Relaxed structures from a DFT study of TaF5 adsorbed on bare Cu(111)

They can include metastable forms and reference structures, such as a clean host or a free molecule. Learned potentials proposed many of the starting structures, and made any amorphous part.

A slab (64 Cu, 5 F and 1 Ta atoms), relaxed in r2SCAN+rVV10 with the first 32 atoms held:
70
Lattice="10.07 0 0 -5.035 8.7209 0 0 0 27" pbc="T T F"
Cu 0 1.454 5
Cu 2.518 1.454 5
Cu 5.035 1.454 5
Cu 7.553 1.454 5
Cu -1.259 3.634 5
Cu 1.259 3.634 5
Cu 3.776 3.634 5
Cu 6.294 3.634 5
Cu -2.518 5.814 5
Cu 0 5.814 5
Cu 2.518 5.814 5
Cu 5.035 5.814 5
Cu -3.776 7.994 5
Cu -1.259 7.994 5
Cu 1.259 7.994 5
Cu 3.776 7.994 5
Cu 1.259 0.727 7.056
Cu 3.776 0.727 7.056
Cu 6.294 0.727 7.056
Cu 8.811 0.727 7.056
Cu 0 2.907 7.056
Cu 2.518 2.907 7.056
Cu 5.035 2.907 7.056
Cu 7.553 2.907 7.056
Cu -1.259 5.087 7.056
Cu 1.259 5.087 7.056
Cu 3.776 5.087 7.056
Cu 6.294 5.087 7.056
Cu -2.518 7.267 7.056
Cu 0 7.267 7.056
Cu 2.518 7.267 7.056
Cu 5.035 7.267 7.056
Cu 2.48 0.021 9.091
Cu 4.994 0.021 9.093
Cu 7.516 0.02 9.095
Cu 10.035 0.022 9.09
Cu 1.222 2.206 9.105
Cu 3.739 2.202 9.093
Cu 6.255 2.2 9.096
Cu 8.775 2.201 9.097
Cu -0.031 4.378 9.109
Cu 2.471 4.384 9.095
Cu 5.002 4.385 9.093
Cu 7.517 4.383 9.094
Cu -1.298 6.562 9.09
Cu 1.226 6.559 9.102
Cu 3.742 6.56 9.107
Cu 6.248 6.557 9.109
Cu -0.049 1.478 11.124
Cu 2.471 1.468 11.118
Cu 4.986 1.481 11.12
Cu 7.505 1.481 11.127
Cu -1.307 3.658 11.123
Cu 3.719 3.673 11.107
Cu 6.253 3.655 11.112
Cu -2.562 5.84 11.122
Cu -0.062 5.846 11.115
Cu 2.47 5.835 11.144
Cu -3.825 8.023 11.12
Cu -1.309 8.021 11.122
Cu 1.207 8.03 11.11
Cu 3.733 8.035 11.111
Cu 1.217 3.659 11.164
Cu 4.991 5.834 11.169
F 2.274 6.181 13.578
F 1.55 3.637 13.703
F 4.827 5.502 13.677
F 4.13 2.914 13.82
Ta 3.201 4.548 13.893
F 3.158 4.657 15.733

A slab (64 Cu, 5 F and 1 Ta atoms), relaxed in r2SCAN+rVV10 with the first 32 atoms held:
70
Lattice="10.07 0 0 -5.035 8.7209 0 0 0 27" pbc="T T F"
Cu 0 1.454 5
Cu 2.518 1.454 5
Cu 5.035 1.454 5
Cu 7.553 1.454 5
Cu -1.259 3.634 5
Cu 1.259 3.634 5
Cu 3.776 3.634 5
Cu 6.294 3.634 5
Cu -2.518 5.814 5
Cu 0 5.814 5
Cu 2.518 5.814 5
Cu 5.035 5.814 5
Cu -3.776 7.994 5
Cu -1.259 7.994 5
Cu 1.259 7.994 5
Cu 3.776 7.994 5
Cu 1.259 0.727 7.056
Cu 3.776 0.727 7.056
Cu 6.294 0.727 7.056
Cu 8.811 0.727 7.056
Cu 0 2.907 7.056
Cu 2.518 2.907 7.056
Cu 5.035 2.907 7.056
Cu 7.553 2.907 7.056
Cu -1.259 5.087 7.056
Cu 1.259 5.087 7.056
Cu 3.776 5.087 7.056
Cu 6.294 5.087 7.056
Cu -2.518 7.267 7.056
Cu 0 7.267 7.056
Cu 2.518 7.267 7.056
Cu 5.035 7.267 7.056
Cu 2.486 0.018 9.103
Cu 5.001 0.019 9.108
Cu 7.507 0.016 9.109
Cu 10.031 0.021 9.09
Cu 1.218 2.201 9.092
Cu 3.74 2.2 9.094
Cu 6.26 2.202 9.089
Cu 8.774 2.201 9.09
Cu -0.038 4.382 9.091
Cu 2.479 4.38 9.096
Cu 4.999 4.381 9.097
Cu 7.516 4.386 9.105
Cu -1.305 6.566 9.094
Cu 1.226 6.565 9.092
Cu 3.741 6.563 9.094
Cu 6.263 6.558 9.109
Cu -0.05 1.48 11.121
Cu 2.466 1.49 11.109
Cu 4.992 1.495 11.111
Cu 7.504 1.482 11.12
Cu -1.304 3.648 11.118
Cu 1.21 3.662 11.121
Cu 3.729 3.662 11.126
Cu 6.246 3.658 11.124
Cu 2.477 5.834 11.112
Cu 4.987 5.838 11.123
Cu -0.056 5.853 11.104
Cu -3.838 8.025 11.114
Cu -1.306 8.016 11.147
Cu 3.732 8.02 11.121
Cu -2.558 5.838 11.163
Cu 1.216 8.013 11.169
F -1.485 8.332 13.559
F -2.207 5.791 13.697
F 1.067 7.662 13.67
F 0.378 5.068 13.837
Ta -0.555 6.7 13.884
F -0.607 6.825 15.723

A slab (64 Cu, 5 F and 1 Ta atoms), relaxed in r2SCAN+rVV10 with the first 32 atoms held:
70
Lattice="10.07 0 0 -5.035 8.7209 0 0 0 27" pbc="T T F"
Cu 0 1.454 5
Cu 2.518 1.454 5
Cu 5.035 1.454 5
Cu 7.553 1.454 5
Cu -1.259 3.634 5
Cu 1.259 3.634 5
Cu 3.776 3.634 5
Cu 6.294 3.634 5
Cu -2.518 5.814 5
Cu 0 5.814 5
Cu 2.518 5.814 5
Cu 5.035 5.814 5
Cu -3.776 7.994 5
Cu -1.259 7.994 5
Cu 1.259 7.994 5
Cu 3.776 7.994 5
Cu 1.259 0.727 7.056
Cu 3.776 0.727 7.056
Cu 6.294 0.727 7.056
Cu 8.811 0.727 7.056
Cu 0 2.907 7.056
Cu 2.518 2.907 7.056
Cu 5.035 2.907 7.056
Cu 7.553 2.907 7.056
Cu -1.259 5.087 7.056
Cu 1.259 5.087 7.056
Cu 3.776 5.087 7.056
Cu 6.294 5.087 7.056
Cu -2.518 7.267 7.056
Cu 0 7.267 7.056
Cu 2.518 7.267 7.056
Cu 5.035 7.267 7.056
Cu 2.487 0.017 9.109
Cu 4.988 0.025 9.095
Cu 7.519 0.024 9.091
Cu 10.035 0.022 9.094
Cu 1.22 2.201 9.09
Cu 3.744 2.198 9.103
Cu 6.259 2.198 9.108
Cu 8.766 2.196 9.108
Cu -0.037 4.381 9.09
Cu 2.476 4.381 9.093
Cu 4.999 4.38 9.094
Cu 7.518 4.381 9.089
Cu -1.295 6.566 9.105
Cu 1.221 6.561 9.091
Cu 3.737 6.56 9.096
Cu 6.258 6.561 9.097
Cu -0.045 1.479 11.122
Cu 2.454 1.485 11.114
Cu 4.987 1.476 11.149
Cu -1.308 3.661 11.12
Cu 1.208 3.66 11.122
Cu 3.724 3.671 11.11
Cu 6.25 3.674 11.111
Cu -2.567 5.837 11.123
Cu -0.046 5.827 11.118
Cu 2.468 5.842 11.122
Cu 4.988 5.841 11.127
Cu -3.825 8.018 11.122
Cu 1.202 8.032 11.104
Cu 3.735 8.014 11.113
Cu 7.51 1.471 11.166
Cu -1.3 8.017 11.165
F 4.808 1.769 13.55
F 7.349 1.063 13.693
F -0.987 7.96 13.673
F 1.585 7.198 13.849
Ta 5.714 0.124 13.884
F 5.634 0.245 15.722

A slab (64 Cu, 5 F and 1 Ta atoms), relaxed in r2SCAN+rVV10 with the first 32 atoms held:
70
Lattice="10.07 0 0 -5.035 8.7209 0 0 0 27" pbc="T T F"
Cu 0 1.454 5
Cu 2.518 1.454 5
Cu 5.035 1.454 5
Cu 7.553 1.454 5
Cu -1.259 3.634 5
Cu 1.259 3.634 5
Cu 3.776 3.634 5
Cu 6.294 3.634 5
Cu -2.518 5.814 5
Cu 0 5.814 5
Cu 2.518 5.814 5
Cu 5.035 5.814 5
Cu -3.776 7.994 5
Cu -1.259 7.994 5
Cu 1.259 7.994 5
Cu 3.776 7.994 5
Cu 1.259 0.727 7.056
Cu 3.776 0.727 7.056
Cu 6.294 0.727 7.056
Cu 8.811 0.727 7.056
Cu 0 2.907 7.056
Cu 2.518 2.907 7.056
Cu 5.035 2.907 7.056
Cu 7.553 2.907 7.056
Cu -1.259 5.087 7.056
Cu 1.259 5.087 7.056
Cu 3.776 5.087 7.056
Cu 6.294 5.087 7.056
Cu -2.518 7.267 7.056
Cu 0 7.267 7.056
Cu 2.518 7.267 7.056
Cu 5.035 7.267 7.056
Cu 2.476 0.014 9.093
Cu 4.997 0.025 9.104
Cu 7.518 0.023 9.091
Cu 10.039 0.018 9.106
Cu 1.225 2.2 9.091
Cu 3.745 2.204 9.095
Cu 6.248 2.198 9.11
Cu 8.773 2.201 9.092
Cu -0.04 4.379 9.092
Cu 2.48 4.38 9.096
Cu 5 4.383 9.092
Cu 7.515 4.38 9.089
Cu -1.296 6.565 9.101
Cu 1.221 6.561 9.094
Cu 3.74 6.562 9.095
Cu 6.256 6.569 9.108
Cu -0.056 1.488 11.115
Cu 2.476 1.468 11.113
Cu 7.506 1.48 11.121
Cu -1.308 3.66 11.122
Cu 1.212 3.66 11.116
Cu 3.729 3.673 11.115
Cu 6.245 3.666 11.122
Cu -2.568 5.827 11.115
Cu -0.043 5.833 11.112
Cu 2.472 5.841 11.126
Cu 4.986 5.841 11.124
Cu -1.313 8.029 11.135
Cu 1.223 8.017 11.11
Cu 3.727 8.02 11.12
Cu 4.983 1.484 11.17
Cu -3.823 8.028 11.168
F -1.091 7.605 13.603
F 4.663 1.434 13.688
F -3.649 8.289 13.684
F 2.087 2.153 13.8
Ta 3.015 0.517 13.893
F 3.06 0.432 15.733

A slab (64 Cu, 5 F and 1 Ta atoms), relaxed in rev-vdW-DF2 with the first 32 atoms held:
70
Lattice="10.204 0 0 -5.102 8.8369 0 0 0 27.3591" pbc="T T F"
Cu 0 1.473 5.066
Cu 2.551 1.473 5.066
Cu 5.102 1.473 5.066
Cu 7.653 1.473 5.066
Cu -1.276 3.682 5.066
Cu 1.276 3.682 5.066
Cu 3.826 3.682 5.066
Cu 6.378 3.682 5.066
Cu -2.551 5.891 5.066
Cu 0 5.891 5.066
Cu 2.551 5.891 5.066
Cu 5.102 5.891 5.066
Cu -3.826 8.1 5.066
Cu -1.276 8.1 5.066
Cu 1.276 8.1 5.066
Cu 3.826 8.1 5.066
Cu 1.276 0.737 7.15
Cu 3.826 0.737 7.15
Cu 6.378 0.737 7.15
Cu 8.928 0.737 7.15
Cu 0 2.946 7.15
Cu 2.551 2.946 7.15
Cu 5.102 2.946 7.15
Cu 7.653 2.946 7.15
Cu -1.276 5.155 7.15
Cu 1.276 5.155 7.15
Cu 3.826 5.155 7.15
Cu 6.378 5.155 7.15
Cu -2.551 7.364 7.15
Cu 0 7.364 7.15
Cu 2.552 7.364 7.15
Cu 5.102 7.364 7.15
Cu 2.522 0.017 9.219
Cu 5.07 0.02 9.219
Cu 7.613 0.016 9.223
Cu 10.17 0.02 9.211
Cu 1.239 2.228 9.212
Cu 3.793 2.228 9.214
Cu 6.346 2.229 9.21
Cu 8.895 2.229 9.211
Cu -0.034 4.441 9.217
Cu 2.517 4.437 9.214
Cu 5.069 4.437 9.215
Cu 7.619 4.441 9.22
Cu -1.313 6.647 9.212
Cu 1.242 6.648 9.215
Cu 3.794 6.648 9.213
Cu 6.348 6.645 9.222
Cu -0.042 1.497 11.272
Cu 2.509 1.5 11.262
Cu 5.062 1.505 11.264
Cu 7.611 1.499 11.271
Cu -1.317 3.697 11.267
Cu 1.234 3.706 11.267
Cu 3.786 3.706 11.275
Cu 6.336 3.705 11.273
Cu -2.587 5.917 11.294
Cu -0.052 5.932 11.28
Cu 2.515 5.912 11.262
Cu 5.061 5.914 11.271
Cu -3.876 8.128 11.266
Cu -1.311 8.112 11.287
Cu 1.235 8.122 11.297
Cu 3.787 8.124 11.271
F 0.289 5.244 14.034
F -2.274 5.968 13.994
F 1.006 7.81 13.989
F -1.549 8.52 13.954
Ta -0.631 6.884 14.256
F -0.644 6.914 16.106

A slab (64 Cu, 5 F and 1 Ta atoms), relaxed in vdW-DF2 with the first 32 atoms held:
70
Lattice="10.6168 0 0 -5.3084 9.1944 0 0 0 28.4661" pbc="T T F"
Cu 0 1.533 5.271
Cu 2.655 1.533 5.271
Cu 5.308 1.533 5.271
Cu 7.963 1.533 5.271
Cu -1.327 3.831 5.271
Cu 1.327 3.831 5.271
Cu 3.981 3.831 5.271
Cu 6.636 3.831 5.271
Cu -2.655 6.13 5.271
Cu 0 6.13 5.271
Cu 2.655 6.13 5.271
Cu 5.308 6.13 5.271
Cu -3.981 8.428 5.271
Cu -1.327 8.428 5.271
Cu 1.327 8.428 5.271
Cu 3.981 8.428 5.271
Cu 1.327 0.766 7.439
Cu 3.981 0.766 7.439
Cu 6.636 0.766 7.439
Cu 9.289 0.766 7.439
Cu 0 3.065 7.439
Cu 2.655 3.065 7.439
Cu 5.308 3.065 7.439
Cu 7.963 3.065 7.439
Cu -1.327 5.363 7.439
Cu 1.327 5.363 7.439
Cu 3.981 5.363 7.439
Cu 6.636 5.363 7.439
Cu -2.655 7.662 7.439
Cu 0 7.662 7.439
Cu 2.655 7.662 7.439
Cu 5.308 7.662 7.439
Cu 2.632 0.012 9.591
Cu 5.286 0.012 9.59
Cu 7.938 0.012 9.59
Cu 10.594 0.015 9.585
Cu 1.303 2.313 9.591
Cu 3.959 2.311 9.588
Cu 6.613 2.311 9.586
Cu 9.267 2.313 9.589
Cu -0.023 4.612 9.586
Cu 2.63 4.609 9.588
Cu 5.286 4.61 9.587
Cu 7.94 4.609 9.587
Cu -1.348 6.909 9.582
Cu 1.303 6.909 9.583
Cu 3.958 6.91 9.587
Cu 6.612 6.91 9.588
Cu -0.024 1.546 11.742
Cu 2.631 1.546 11.739
Cu 5.286 1.546 11.74
Cu 7.939 1.546 11.741
Cu -1.351 3.842 11.739
Cu 1.303 3.845 11.74
Cu 3.961 3.842 11.739
Cu 6.61 3.841 11.739
Cu -2.68 6.142 11.725
Cu 2.634 6.143 11.726
Cu 5.286 6.142 11.739
Cu -4.008 8.443 11.739
Cu -1.351 8.44 11.74
Cu 1.307 8.441 11.741
Cu 3.961 8.443 11.739
Cu -0.023 6.147 11.761
F -1.408 4.973 14.749
F -1.348 7.639 14.726
F 1.313 7.579 14.719
F 1.258 4.912 14.766
Ta -0.047 6.278 15.09
F -0.049 6.3 16.966

The free adsorbate (5 F and 1 Ta atoms), relaxed in rev-vdW-DF2:
6
pbc="F F F"
Ta 0 0 0
F -1.243 -0.974 -0.974
F 1.391 -1.057 -0.718
F 0.775 1.517 -0.735
F -1.391 1.059 0.716
F 0.467 -0.544 1.71

The free adsorbate (5 F and 1 Ta atoms), relaxed in vdW-DF2:
6
pbc="F F F"
Ta 0 0 0
F -1.261 -0.989 -0.988
F 1.411 -1.072 -0.727
F 0.787 1.54 -0.746
F -1.411 1.074 0.726
F 0.474 -0.553 1.735
